Relaxed structures from a DFT study of a vacancy of Mo beside an adatom of H in free-standing monolayer 2H-MoSe2

They can include metastable forms and reference structures, such as a clean host or a free molecule. Learned potentials proposed many of the starting structures, and made any amorphous part.

A slab (HMo35Se72, charge +1, net moment 2 μB), relaxed in r2SCAN+rVV10:
108
Lattice="19.822 0 0 -9.911 17.1663 0 0 0 19" pbc="T T F"
Se 3.29 1.895 7.205
Se 6.614 1.907 7.21
Se 9.918 1.906 7.224
Se 13.222 1.897 7.243
Se 0.026 1.992 7.216
Se 14.866 4.747 7.228
Se -1.654 4.784 7.208
Se 1.663 4.834 7.182
Se 4.963 4.77 7.207
Se 8.264 4.767 7.217
Se 11.564 4.761 7.223
Se -3.309 7.632 7.211
Se 0 7.649 7.207
Se 3.314 7.646 7.213
Se 6.614 7.631 7.223
Se 9.91 7.628 7.224
Se 13.21 7.623 7.217
Se -4.959 10.487 7.215
Se -1.649 10.495 7.214
Se 1.659 10.501 7.223
Se 4.961 10.495 7.238
Se 8.256 10.494 7.247
Se 11.548 10.494 7.235
Se -6.609 13.349 7.226
Se -3.294 13.344 7.216
Se 0.01 13.354 7.225
Se -4.91 16.189 7.198
Se -1.638 16.211 7.219
Se 1.659 16.211 7.24
Se 16.545 1.866 7.272
Se 3.315 13.356 7.253
Se 6.613 13.355 7.289
Se 9.892 13.378 7.284
Se -8.238 16.221 7.286
Se 4.96 16.204 7.285
Se 8.417 16.301 7.616
Mo 1.645 2.942 8.837
Mo 6.617 0.002 8.872
Mo 9.91 0.002 8.886
Mo 13.2 0.003 8.917
Mo 14.871 2.849 8.905
Mo -1.651 2.906 8.896
Mo 4.951 2.857 8.86
Mo 8.259 2.859 8.875
Mo 11.564 2.86 8.89
Mo -3.307 5.728 8.872
Mo 0.006 5.742 8.863
Mo 3.314 5.734 8.865
Mo 6.608 5.718 8.874
Mo 9.912 5.718 8.879
Mo 13.216 5.718 8.879
Mo -1.654 8.587 8.869
Mo 1.654 8.589 8.873
Mo 4.959 8.58 8.884
Mo 8.261 8.576 8.891
Mo 11.564 8.576 8.882
Mo 14.863 8.58 8.873
Mo -6.603 11.435 8.882
Mo -3.303 11.439 8.874
Mo 0 11.444 8.879
Mo 3.303 11.44 8.898
Mo 6.601 11.423 8.918
Mo 9.905 11.439 8.914
Mo -8.24 14.27 8.923
Mo -4.942 14.3 8.878
Mo -1.647 14.303 8.878
Mo 1.649 14.303 8.899
Mo 4.946 14.296 8.942
Mo -6.554 17.119 8.856
Mo 8.23 14.251 9
Mo 6.559 17.141 8.984
Se 0.021 1.918 10.433
Se 3.272 1.894 10.493
Se 6.599 1.911 10.528
Se 9.904 1.911 10.543
Se -1.645 4.811 10.539
Se 1.657 4.805 10.529
Se 4.954 4.758 10.525
Se 8.258 4.765 10.534
Se 11.562 4.771 10.541
Se 14.867 4.775 10.541
Se -3.305 7.634 10.531
Se -0.001 7.642 10.528
Se 3.303 7.628 10.533
Se 6.607 7.615 10.541
Se 9.916 7.618 10.542
Se 13.218 7.624 10.537
Se -4.949 10.481 10.535
Se -1.654 10.487 10.533
Se 1.643 10.484 10.543
Se 11.574 10.474 10.548
Se -3.294 13.342 10.535
Se -0.009 13.345 10.545
Se -8.225 16.207 10.492
Se -4.927 16.2 10.542
Se -1.653 16.211 10.537
Se 13.204 1.919 10.564
Se 16.536 1.932 10.579
Se 4.94 10.464 10.56
Se 8.26 10.463 10.567
Se -6.569 13.33 10.555
Se 3.277 13.333 10.572
Se 6.563 13.288 10.614
Se 9.942 13.323 10.603
Se 1.626 16.21 10.56
Se 4.887 16.201 10.609
Se 8.213 16.175 10.733
H 7.335 15.675 11.818

A slab (HMo35Se72, charge +1), relaxed in r2SCAN+rVV10:
108
Lattice="19.822 0 0 -9.911 17.1663 0 0 0 19" pbc="T T F"
Se -0.02 2.092 7.106
Se 3.296 1.896 7.242
Se -1.674 4.821 7.242
Se 1.663 4.817 7.232
Se 16.537 1.841 7.294
Se 6.614 1.897 7.273
Se 9.915 1.903 7.285
Se 13.221 1.894 7.296
Se 4.967 4.766 7.257
Se 8.265 4.764 7.277
Se 11.562 4.762 7.28
Se 14.865 4.755 7.274
Se -3.311 7.643 7.269
Se 6.617 7.634 7.287
Se 9.909 7.631 7.293
Se 13.207 7.628 7.284
Se 0 7.661 7.254
Se 3.314 7.652 7.266
Se -4.964 10.496 7.288
Se -1.652 10.503 7.281
Se 1.661 10.507 7.287
Se 4.967 10.5 7.309
Se 8.267 10.503 7.335
Se 11.543 10.5 7.313
Se -6.639 13.372 7.332
Se -3.306 13.352 7.291
Se 0.006 13.358 7.294
Se 3.32 13.358 7.325
Se -4.927 16.191 7.289
Se -1.646 16.209 7.289
Se 1.657 16.209 7.3
Se 6.621 13.354 7.374
Se 9.894 13.397 7.405
Se 4.972 16.196 7.352
Se -8.304 16.276 7.404
Se 8.44 16.271 7.694
Mo 6.616 0.004 8.948
Mo -1.61 2.882 8.856
Mo 1.642 2.893 8.872
Mo 4.948 2.852 8.914
Mo 8.257 2.858 8.937
Mo 11.565 2.859 8.945
Mo 14.884 2.854 8.941
Mo 0.001 5.748 8.895
Mo 3.317 5.736 8.908
Mo 6.608 5.715 8.931
Mo 9.912 5.716 8.941
Mo 13.216 5.714 8.936
Mo 16.506 5.734 8.926
Mo -1.652 8.589 8.928
Mo 1.652 8.589 8.929
Mo 4.958 8.578 8.946
Mo 14.865 8.581 8.938
Mo -3.304 11.444 8.945
Mo 0.001 11.447 8.945
Mo -1.652 14.305 8.95
Mo -6.599 17.143 8.911
Mo 9.91 0.001 8.95
Mo 13.203 0 8.972
Mo 8.26 8.573 8.962
Mo 11.562 8.576 8.954
Mo 3.304 11.44 8.967
Mo 6.601 11.423 9.001
Mo 9.916 11.442 9.01
Mo 13.213 11.429 8.96
Mo -4.947 14.298 8.963
Mo 1.649 14.306 8.965
Mo 4.952 14.297 9.015
Mo 6.569 17.143 9.05
Mo 8.221 14.243 9.099
Mo -8.236 14.302 9.075
Se 0.037 1.844 10.422
Se 1.655 4.785 10.543
Se 3.266 1.905 10.551
Se 6.595 1.916 10.594
Se 9.906 1.913 10.602
Se 13.219 1.924 10.609
Se 16.565 1.938 10.597
Se -1.637 4.771 10.55
Se 4.947 4.758 10.575
Se 8.256 4.763 10.594
Se 11.565 4.767 10.599
Se 14.873 4.768 10.594
Se -3.299 7.63 10.59
Se -0.001 7.629 10.58
Se 3.296 7.619 10.588
Se 6.601 7.606 10.605
Se 9.915 7.61 10.611
Se 13.222 7.616 10.599
Se -4.944 10.476 10.607
Se -1.651 10.485 10.597
Se 1.641 10.478 10.606
Se 4.933 10.455 10.631
Se 8.258 10.453 10.648
Se 11.582 10.462 10.633
Se -6.551 13.303 10.648
Se -3.292 13.344 10.613
Se -0.008 13.346 10.612
Se 3.274 13.335 10.64
Se -8.237 16.162 10.633
Se -4.954 16.217 10.607
Se -1.653 16.214 10.608
Se 1.629 16.215 10.622
Se 6.546 13.28 10.702
Se 9.922 13.313 10.719
Se 4.885 16.211 10.67
Se 8.188 16.175 10.829
H 7.282 15.68 11.894

A slab (HMo35Se72, charge +1, net moment 2 μB), relaxed in r2SCAN+rVV10:
108
Lattice="19.822 0 0 -9.911 17.1663 0 0 0 19" pbc="T T F"
Se 4.892 16.186 7.645
Se 6.602 1.898 7.713
Se 9.903 1.909 7.686
Se 13.207 1.912 7.669
Se 16.535 1.899 7.67
Se 4.957 4.747 7.701
Se -1.657 4.821 7.663
Se 1.654 4.763 7.693
Se 8.259 4.765 7.688
Se 11.559 4.772 7.68
Se 14.861 4.773 7.673
Se -3.31 7.64 7.683
Se 0.002 7.637 7.681
Se 3.308 7.624 7.68
Se 6.615 7.625 7.682
Se 9.915 7.633 7.688
Se 13.21 7.635 7.689
Se -4.958 10.495 7.706
Se -1.657 10.494 7.69
Se 1.648 10.487 7.678
Se 4.957 10.482 7.676
Se 8.28 10.501 7.695
Se 11.569 10.502 7.711
Se -0.011 13.349 7.687
Se 3.288 13.338 7.672
Se 6.596 13.34 7.674
Se -3.311 13.354 7.722
Se 9.938 13.401 7.745
Se -1.659 16.21 7.703
Se 1.632 16.209 7.676
Se 8.173 16.191 7.697
Se -0.023 1.919 7.766
Se 3.282 1.864 7.759
Se -6.598 13.356 7.758
Se -4.959 16.207 7.76
Se -8.411 16.3 8.115
Mo 9.913 0.002 9.347
Mo 13.198 0.001 9.327
Mo -1.644 2.935 9.321
Mo 11.563 2.862 9.336
Mo 14.869 2.859 9.323
Mo -0.003 5.734 9.344
Mo 3.308 5.727 9.347
Mo 6.611 5.722 9.347
Mo 9.912 5.723 9.343
Mo 13.214 5.721 9.339
Mo 16.509 5.728 9.336
Mo -1.651 8.585 9.343
Mo 1.656 8.583 9.338
Mo 4.96 8.579 9.337
Mo 8.261 8.584 9.344
Mo 0.002 11.44 9.344
Mo 3.302 11.436 9.334
Mo 6.604 11.437 9.339
Mo 1.647 14.301 9.337
Mo 4.935 14.298 9.329
Mo 6.531 17.119 9.305
Mo 6.631 0.001 9.386
Mo 1.67 2.896 9.396
Mo 4.959 2.851 9.381
Mo 8.263 2.863 9.355
Mo 11.562 8.583 9.355
Mo 14.865 8.578 9.351
Mo -3.297 11.437 9.365
Mo 13.221 11.425 9.386
Mo 9.921 11.455 9.373
Mo -4.937 14.295 9.414
Mo -1.644 14.302 9.363
Mo 8.218 14.277 9.366
Mo -8.202 14.268 9.462
Mo -6.534 17.154 9.478
Se 8.21 16.212 10.92
Se 6.63 1.919 11.034
Se 9.923 1.912 11.004
Se 13.221 1.91 10.987
Se 16.54 1.887 10.957
Se -0.017 1.966 10.981
Se -1.658 4.801 11.008
Se 1.651 4.814 11.023
Se 4.963 4.781 11.013
Se 8.265 4.775 11.006
Se 11.564 4.767 10.997
Se 14.864 4.757 10.992
Se -3.302 7.626 11.002
Se 0.004 7.64 11.001
Se 3.309 7.636 11
Se 6.609 7.631 11.001
Se 9.907 7.625 11.006
Se 13.214 7.618 11.007
Se -4.938 10.463 11.026
Se -1.638 10.481 11.01
Se 1.657 10.486 10.998
Se 4.952 10.484 10.996
Se 8.254 10.486 11.007
Se 11.557 10.472 11.032
Se -3.266 13.33 11.04
Se 0.014 13.343 11.008
Se 3.293 13.341 10.993
Se 6.564 13.331 11.007
Se -1.616 16.209 11.025
Se 1.653 16.21 10.996
Se 4.914 16.196 10.995
H -9.225 16.806 11.003
Se 3.308 1.938 11.073
Se -6.549 13.282 11.089
Se 9.883 13.358 11.051
Se -4.857 16.196 11.095
Se -7.989 16.064 11.355

A slab (HMo35Se72, charge +1, net moment 2 μB), relaxed in r2SCAN+rVV10:
108
Lattice="19.822 0 0 -9.911 17.1663 0 0 0 19" pbc="T T F"
Se 3.351 1.908 7.184
Se 6.635 1.912 7.224
Se 9.916 1.91 7.241
Se -1.666 4.777 7.204
Se 1.665 4.82 7.173
Se 4.97 4.791 7.228
Se 8.266 4.78 7.235
Se 11.557 4.774 7.243
Se -3.314 7.629 7.233
Se -0.002 7.623 7.245
Se 3.313 7.648 7.232
Se 6.614 7.646 7.243
Se 9.905 7.643 7.245
Se 13.202 7.636 7.236
Se -4.956 10.485 7.232
Se -1.647 10.483 7.232
Se 1.653 10.49 7.244
Se 11.541 10.509 7.247
Se -6.592 13.344 7.225
Se -3.284 13.336 7.227
Se 0.007 13.344 7.244
Se -8.147 16.198 7.219
Se -4.874 16.186 7.2
Se -1.629 16.206 7.232
Se 13.199 1.904 7.264
Se 16.482 1.866 7.277
Se 14.853 4.765 7.256
Se 4.952 10.493 7.263
Se 8.255 10.511 7.27
Se 3.299 13.348 7.277
Se 6.569 13.333 7.295
Se 9.885 13.413 7.312
Se 1.645 16.207 7.255
Se 4.929 16.198 7.296
Se 0.021 1.703 7.633
Se 8.304 16.217 7.576
Mo -6.509 17.154 8.831
Mo 6.638 -0.001 8.887
Mo 9.907 0.002 8.904
Mo 4.979 2.868 8.871
Mo 8.266 2.869 8.892
Mo 11.549 2.868 8.909
Mo 14.842 2.863 8.929
Mo 1.791 2.998 8.858
Mo 18.039 2.961 8.911
Mo -3.301 5.729 8.899
Mo 0 5.687 8.887
Mo 3.3 5.74 8.883
Mo 6.614 5.735 8.893
Mo 9.909 5.732 8.899
Mo 13.204 5.734 8.901
Mo -1.662 8.579 8.892
Mo 1.657 8.58 8.896
Mo 4.956 8.58 8.907
Mo 8.258 8.592 8.912
Mo 11.559 8.595 8.901
Mo 14.86 8.582 8.892
Mo -6.605 11.437 8.892
Mo -3.298 11.435 8.89
Mo -0.003 11.434 8.901
Mo 3.291 11.432 8.922
Mo 6.591 11.426 8.944
Mo 9.908 11.459 8.93
Mo -8.185 14.297 8.925
Mo -4.932 14.294 8.881
Mo -1.646 14.3 8.895
Mo 1.637 14.301 8.919
Mo 3.265 17.165 8.934
Mo 8.154 14.243 8.998
Mo 4.929 14.293 8.963
Mo 6.484 17.164 9.011
Se 0.026 1.64 10.053
Se -8.227 16.205 10.446
Se 3.335 1.887 10.52
Se 6.616 1.915 10.544
Se 4.961 4.772 10.536
Se -0.004 7.616 10.537
Se -4.951 10.486 10.55
Se -3.293 13.34 10.549
Se -4.923 16.203 10.541
Se 9.898 1.914 10.563
Se 13.179 1.922 10.582
Se 16.477 1.937 10.623
Se -1.651 4.797 10.59
Se 1.666 4.792 10.578
Se 8.259 4.775 10.554
Se 11.553 4.782 10.562
Se 14.852 4.794 10.562
Se -3.312 7.636 10.555
Se 3.303 7.627 10.558
Se 6.609 7.626 10.565
Se 9.913 7.634 10.562
Se 13.209 7.64 10.558
Se -1.657 10.48 10.555
Se 1.634 10.473 10.568
Se 4.931 10.461 10.585
Se 8.266 10.482 10.588
Se 11.57 10.495 10.566
Se -6.554 13.325 10.562
Se -0.016 13.338 10.565
Se 3.261 13.329 10.594
Se 6.534 13.282 10.645
Se 9.932 13.376 10.59
Se -1.65 16.207 10.558
Se 1.611 16.208 10.582
Se 4.845 16.198 10.637
Se 8.151 16.171 10.722
H 7.287 15.688 11.827

A slab (HMo35Se72, charge +1, net moment 4 μB), relaxed in r2SCAN+rVV10:
108
Lattice="19.822 0 0 -9.911 17.1663 0 0 0 19" pbc="T T F"
Se 3.326 1.913 7.222
Se 6.624 1.909 7.227
Se 9.919 1.907 7.232
Se 13.215 1.898 7.245
Se -1.658 4.81 7.203
Se 1.661 4.824 7.191
Se 4.968 4.779 7.225
Se 8.266 4.769 7.228
Se 11.565 4.764 7.234
Se 14.863 4.753 7.24
Se -3.312 7.633 7.23
Se -0.002 7.645 7.228
Se 3.309 7.645 7.223
Se 6.613 7.633 7.231
Se 9.911 7.628 7.235
Se 13.21 7.625 7.23
Se -4.959 10.484 7.233
Se -1.655 10.492 7.228
Se 1.65 10.495 7.233
Se 4.951 10.487 7.241
Se 8.253 10.489 7.248
Se 11.552 10.49 7.246
Se -6.586 13.331 7.22
Se -3.298 13.345 7.235
Se 0.001 13.349 7.234
Se -4.918 16.193 7.205
Se -1.64 16.209 7.228
Se 1.647 16.208 7.244
Se 16.539 1.875 7.271
Se 0.016 1.981 7.308
Se 3.298 13.347 7.254
Se 6.585 13.334 7.27
Se 9.895 13.369 7.278
Se 4.925 16.194 7.267
Se -8.25 16.213 7.367
Se 8.356 16.27 7.595
Mo 3.411 0.004 8.888
Mo 9.907 0.001 8.894
Mo 13.19 0 8.918
Mo 14.863 2.85 8.907
Mo 4.971 2.869 8.882
Mo 8.269 2.862 8.887
Mo 11.565 2.859 8.897
Mo -1.671 2.958 8.891
Mo 1.717 2.963 8.871
Mo -3.306 5.726 8.889
Mo 0.001 5.731 8.881
Mo 3.31 5.742 8.88
Mo 6.615 5.726 8.886
Mo 9.913 5.72 8.89
Mo 13.215 5.721 8.892
Mo -1.658 8.588 8.886
Mo 1.655 8.588 8.887
Mo 4.955 8.579 8.892
Mo 8.26 8.579 8.898
Mo 11.565 8.576 8.894
Mo 14.859 8.578 8.89
Mo -6.603 11.437 8.898
Mo -3.304 11.436 8.89
Mo -0.006 11.441 8.892
Mo 3.295 11.435 8.903
Mo 6.593 11.418 8.917
Mo 9.901 11.435 8.914
Mo -8.206 14.23 8.909
Mo -4.952 14.303 8.892
Mo -1.648 14.305 8.891
Mo 1.641 14.3 8.904
Mo 4.933 14.29 8.935
Mo -3.288 17.16 8.885
Mo 8.191 14.225 8.977
Mo 6.513 17.122 8.962
Se 0.019 1.895 10.365
Se -8.253 16.228 10.41
Se 3.316 1.919 10.54
Se 6.618 1.91 10.541
Se 4.963 4.777 10.539
Se 8.262 4.768 10.547
Se -3.308 7.633 10.547
Se -0.001 7.64 10.541
Se 3.304 7.633 10.548
Se -3.297 13.345 10.546
Se 9.909 1.91 10.553
Se 13.203 1.915 10.569
Se 16.535 1.923 10.565
Se -1.647 4.816 10.568
Se 1.661 4.812 10.559
Se 11.562 4.77 10.55
Se 14.863 4.77 10.551
Se 6.608 7.622 10.551
Se 9.913 7.621 10.552
Se 13.214 7.624 10.553
Se -4.953 10.48 10.552
Se -1.656 10.487 10.551
Se 1.64 10.484 10.554
Se 4.935 10.463 10.565
Se 8.255 10.467 10.571
Se 11.566 10.475 10.556
Se -6.569 13.33 10.579
Se -0.011 13.343 10.556
Se 3.271 13.331 10.574
Se 6.547 13.281 10.613
Se 9.934 13.331 10.585
Se -4.916 16.201 10.569
Se -1.649 16.211 10.552
Se 1.622 16.208 10.565
Se 4.871 16.192 10.611
Se 8.2 16.17 10.663
H 7.381 15.702 11.809

A slab (HMo35Se72, charge +2, net moment 1 μB), relaxed in HSE06:
108
Lattice="19.6876 0 0 -9.8438 17.05 0 0 0 19" pbc="T T F"
Se 0.026 1.95 7.214
Se 3.3 1.905 7.164
Se 6.583 1.899 7.204
Se 9.855 1.896 7.227
Se -1.643 4.731 7.213
Se 8.212 4.741 7.219
Se 11.485 4.731 7.228
Se 14.761 4.715 7.232
Se 1.652 4.798 7.181
Se 4.936 4.752 7.204
Se -3.287 7.574 7.214
Se -0.001 7.589 7.212
Se 3.29 7.593 7.219
Se 6.57 7.586 7.228
Se 9.84 7.58 7.228
Se 13.116 7.572 7.219
Se -4.927 10.415 7.213
Se -1.638 10.42 7.216
Se 1.647 10.426 7.231
Se 4.925 10.424 7.249
Se 11.464 10.425 7.231
Se -6.566 13.259 7.21
Se -3.271 13.254 7.211
Se 0.01 13.263 7.23
Se -8.136 16.091 7.206
Se -4.863 16.081 7.178
Se -1.622 16.102 7.217
Se 1.647 16.103 7.249
Se 16.424 1.843 7.297
Se 13.132 1.887 7.258
Se 8.2 10.429 7.257
Se 3.29 13.266 7.268
Se 6.554 13.263 7.303
Se 9.808 13.301 7.294
Se 4.92 16.094 7.303
Se 8.329 16.176 7.613
Mo 4.926 2.844 8.842
Mo 1.654 2.893 8.806
Mo -6.509 17.036 8.805
Mo 6.571 0.005 8.858
Mo 9.84 0.005 8.885
Mo 13.106 0.002 8.925
Mo 8.206 2.844 8.87
Mo 11.483 2.844 8.891
Mo 14.77 2.839 8.913
Mo -1.63 2.871 8.911
Mo 0.002 5.689 8.859
Mo 3.29 5.688 8.86
Mo 6.567 5.684 8.87
Mo 9.846 5.684 8.877
Mo 13.124 5.682 8.877
Mo 16.401 5.68 8.869
Mo -1.644 8.524 8.865
Mo 1.641 8.524 8.872
Mo 4.925 8.519 8.886
Mo 8.205 8.522 8.891
Mo 11.483 8.525 8.877
Mo 14.76 8.521 8.865
Mo 6.555 11.349 8.925
Mo -3.284 11.363 8.865
Mo -0.003 11.365 8.878
Mo 3.277 11.359 8.902
Mo 9.844 11.372 8.912
Mo 13.12 11.363 8.868
Mo -8.171 14.202 8.906
Mo -4.917 14.207 8.857
Mo -1.641 14.208 8.872
Mo 1.632 14.208 8.902
Mo 4.911 14.202 8.953
Mo 8.152 14.157 9.007
Mo 6.493 17.032 9.008
Se 0.012 1.847 10.399
Se -8.241 16.141 10.389
Se 3.266 1.885 10.466
Se 6.556 1.9 10.51
Se 9.833 1.902 10.536
Se 1.643 4.741 10.508
Se 4.924 4.727 10.511
Se 8.203 4.736 10.525
Se 11.482 4.745 10.535
Se -1.636 4.776 10.534
Se 14.763 4.754 10.539
Se -3.285 7.581 10.518
Se -0.004 7.579 10.518
Se 3.277 7.568 10.526
Se 6.564 7.564 10.536
Se 9.85 7.571 10.535
Se 13.126 7.578 10.526
Se -4.921 10.415 10.518
Se -1.649 10.414 10.522
Se 1.625 10.407 10.537
Se 11.499 10.408 10.538
Se -6.526 13.246 10.532
Se -3.282 13.257 10.517
Se -0.019 13.254 10.537
Se -4.915 16.101 10.507
Se -1.651 16.104 10.525
Se 13.108 1.912 10.562
Se 16.408 1.923 10.593
Se 4.902 10.388 10.558
Se 8.21 10.396 10.562
Se 3.245 13.24 10.571
Se 6.507 13.19 10.62
Se 9.87 13.25 10.591
Se 1.604 16.101 10.558
Se 4.832 16.09 10.62
Se 8.111 16.049 10.754
H 7.237 15.544 11.836

A slab (HMo35Se72, charge +2, net moment 1 μB), relaxed in HSE06:
108
Lattice="19.6876 0 0 -9.8438 17.05 0 0 0 19" pbc="T T F"
Se 3.299 1.904 7.636
Se 1.655 4.8 7.647
Se -4.86 16.083 7.644
Se 0.03 1.945 7.705
Se 6.586 1.901 7.666
Se 9.859 1.898 7.688
Se 13.138 1.887 7.722
Se -1.641 4.734 7.679
Se 8.216 4.744 7.68
Se 11.489 4.732 7.69
Se 14.766 4.712 7.698
Se 4.939 4.753 7.667
Se -3.286 7.575 7.678
Se 0.001 7.59 7.676
Se 3.292 7.594 7.681
Se 6.573 7.589 7.689
Se 9.843 7.583 7.691
Se 13.118 7.574 7.682
Se -4.926 10.416 7.678
Se -1.637 10.421 7.678
Se 1.647 10.426 7.692
Se 4.927 10.425 7.712
Se 8.203 10.434 7.722
Se 11.464 10.431 7.698
Se -6.563 13.26 7.677
Se -3.27 13.255 7.676
Se 0.01 13.262 7.692
Se 3.289 13.265 7.734
Se -8.138 16.096 7.699
Se -1.62 16.103 7.679
Se 1.649 16.103 7.711
Se 16.435 1.835 7.772
Se 6.549 13.264 7.77
Se 9.807 13.314 7.77
Se 4.918 16.089 7.771
Se 8.326 16.173 8.108
Mo 6.577 0.006 9.321
Mo 9.842 0.007 9.346
Mo 4.931 2.847 9.306
Mo 8.211 2.846 9.331
Mo 1.661 2.905 9.279
Mo 0.004 5.691 9.326
Mo 3.294 5.692 9.324
Mo 6.57 5.687 9.332
Mo 9.849 5.686 9.339
Mo 13.128 5.683 9.341
Mo 16.404 5.682 9.335
Mo -1.643 8.526 9.329
Mo 1.642 8.526 9.335
Mo 4.927 8.519 9.347
Mo 11.486 8.527 9.341
Mo 14.761 8.522 9.329
Mo -3.282 11.363 9.329
Mo -0.003 11.365 9.34
Mo 13.123 11.365 9.334
Mo -4.913 14.207 9.325
Mo -1.639 14.209 9.334
Mo -6.495 17.036 9.28
Mo 13.106 0.002 9.389
Mo 11.486 2.845 9.353
Mo 14.775 2.836 9.38
Mo -1.628 2.884 9.384
Mo 8.207 8.525 9.354
Mo 6.555 11.349 9.39
Mo 3.276 11.358 9.366
Mo 9.843 11.377 9.379
Mo -8.16 14.197 9.379
Mo 1.63 14.208 9.365
Mo 4.906 14.199 9.423
Mo 8.137 14.15 9.483
Mo 6.479 17.021 9.484
Se 0.019 1.899 10.899
Se 3.276 1.891 10.935
Se -8.189 16.12 10.892
Se 6.562 1.903 10.973
Se 9.836 1.904 10.997
Se 13.11 1.913 11.026
Se 4.93 4.731 10.974
Se 8.207 4.738 10.986
Se 11.484 4.745 10.997
Se -1.636 4.787 11.004
Se 1.649 4.753 10.978
Se 14.766 4.753 11.003
Se -3.284 7.583 10.982
Se -0.002 7.584 10.982
Se 3.281 7.571 10.988
Se 6.567 7.566 10.998
Se 9.852 7.572 10.997
Se 13.128 7.579 10.99
Se -4.919 10.414 10.982
Se -1.648 10.415 10.985
Se 1.625 10.407 11.001
Se 4.902 10.385 11.021
Se 8.212 10.397 11.027
Se 11.499 10.411 11.003
Se -6.517 13.24 11.003
Se 3.238 13.236 11.037
Se -3.277 13.256 10.981
Se -0.019 13.254 11
Se -4.9 16.101 10.977
Se -1.646 16.105 10.987
Se 1.601 16.102 11.02
Se 16.415 1.915 11.063
Se 6.491 13.174 11.099
Se 9.867 13.26 11.062
Se 4.811 16.084 11.099
H 9.145 16.641 11.054
Se 7.889 15.92 11.364

A slab (HMo35Se72, charge +1, net moment 2 μB), relaxed in HSE06:
108
Lattice="19.6876 0 0 -9.8438 17.05 0 0 0 19" pbc="T T F"
Se 3.27 1.885 7.209
Se 6.569 1.896 7.217
Se 9.851 1.894 7.233
Se 0.029 1.978 7.234
Se 4.928 4.742 7.216
Se 8.208 4.736 7.227
Se 11.486 4.729 7.233
Se 14.766 4.715 7.238
Se -1.641 4.752 7.218
Se 1.652 4.81 7.191
Se -3.286 7.582 7.22
Se 0 7.6 7.218
Se 3.29 7.597 7.223
Se 6.567 7.581 7.234
Se 9.842 7.576 7.234
Se 13.12 7.571 7.227
Se -4.925 10.416 7.223
Se -1.638 10.425 7.222
Se 1.647 10.431 7.233
Se 4.925 10.425 7.248
Se 11.47 10.421 7.245
Se -6.563 13.256 7.229
Se -3.273 13.255 7.224
Se 0.009 13.264 7.234
Se -4.879 16.078 7.201
Se -1.628 16.102 7.226
Se 13.133 1.884 7.255
Se 16.436 1.854 7.288
Se 8.198 10.421 7.257
Se 3.291 13.266 7.263
Se 6.567 13.265 7.297
Se 9.823 13.283 7.293
Se -8.188 16.101 7.293
Se 1.647 16.103 7.25
Se 4.921 16.095 7.294
Se 8.348 16.194 7.618
Mo 1.634 2.928 8.833
Mo 6.569 0 8.87
Mo 9.841 0.003 8.888
Mo 13.109 0.003 8.921
Mo 4.918 2.841 8.859
Mo 8.202 2.84 8.876
Mo 11.485 2.841 8.892
Mo 14.769 2.831 8.909
Mo -1.637 2.895 8.91
Mo -3.283 5.691 8.875
Mo 0.005 5.707 8.868
Mo 3.29 5.698 8.868
Mo 6.562 5.68 8.876
Mo 9.845 5.68 8.882
Mo 13.127 5.68 8.882
Mo -1.644 8.532 8.872
Mo 1.642 8.533 8.876
Mo 4.924 8.523 8.887
Mo 8.204 8.517 8.893
Mo 11.485 8.517 8.884
Mo 14.762 8.523 8.874
Mo 6.554 11.345 8.92
Mo -6.557 11.36 8.883
Mo -3.281 11.362 8.874
Mo -0.002 11.368 8.881
Mo 3.279 11.363 8.901
Mo 9.837 11.359 8.916
Mo -4.911 14.205 8.877
Mo -1.638 14.207 8.879
Mo 1.636 14.207 8.901
Mo 4.91 14.201 8.944
Mo 11.505 14.166 8.92
Mo -6.506 17.007 8.854
Mo 8.173 14.149 9.005
Mo 6.51 17.019 8.985
Se 0.014 1.918 10.44
Se 3.25 1.884 10.484
Se 6.552 1.898 10.52
Se 9.835 1.899 10.537
Se 4.92 4.727 10.52
Se 8.201 4.732 10.529
Se 11.484 4.74 10.536
Se 14.767 4.745 10.536
Se -1.636 4.79 10.539
Se 1.644 4.772 10.525
Se -3.283 7.585 10.525
Se -0.002 7.594 10.525
Se 3.279 7.579 10.53
Se 6.561 7.564 10.537
Se 9.849 7.567 10.538
Se 13.129 7.573 10.531
Se -4.916 10.412 10.529
Se -1.645 10.419 10.528
Se 1.63 10.415 10.539
Se 11.497 10.402 10.541
Se -6.524 13.242 10.549
Se -3.274 13.254 10.527
Se -0.012 13.256 10.54
Se -8.184 16.107 10.469
Se -4.898 16.09 10.535
Se -1.646 16.103 10.53
Se 13.114 1.907 10.561
Se 16.423 1.92 10.576
Se 4.905 10.394 10.556
Se 8.203 10.391 10.562
Se 3.253 13.244 10.567
Se 6.515 13.196 10.611
Se 9.88 13.228 10.597
Se 1.612 16.101 10.555
Se 4.851 16.089 10.607
Se 8.152 16.06 10.725
H 7.274 15.559 11.809
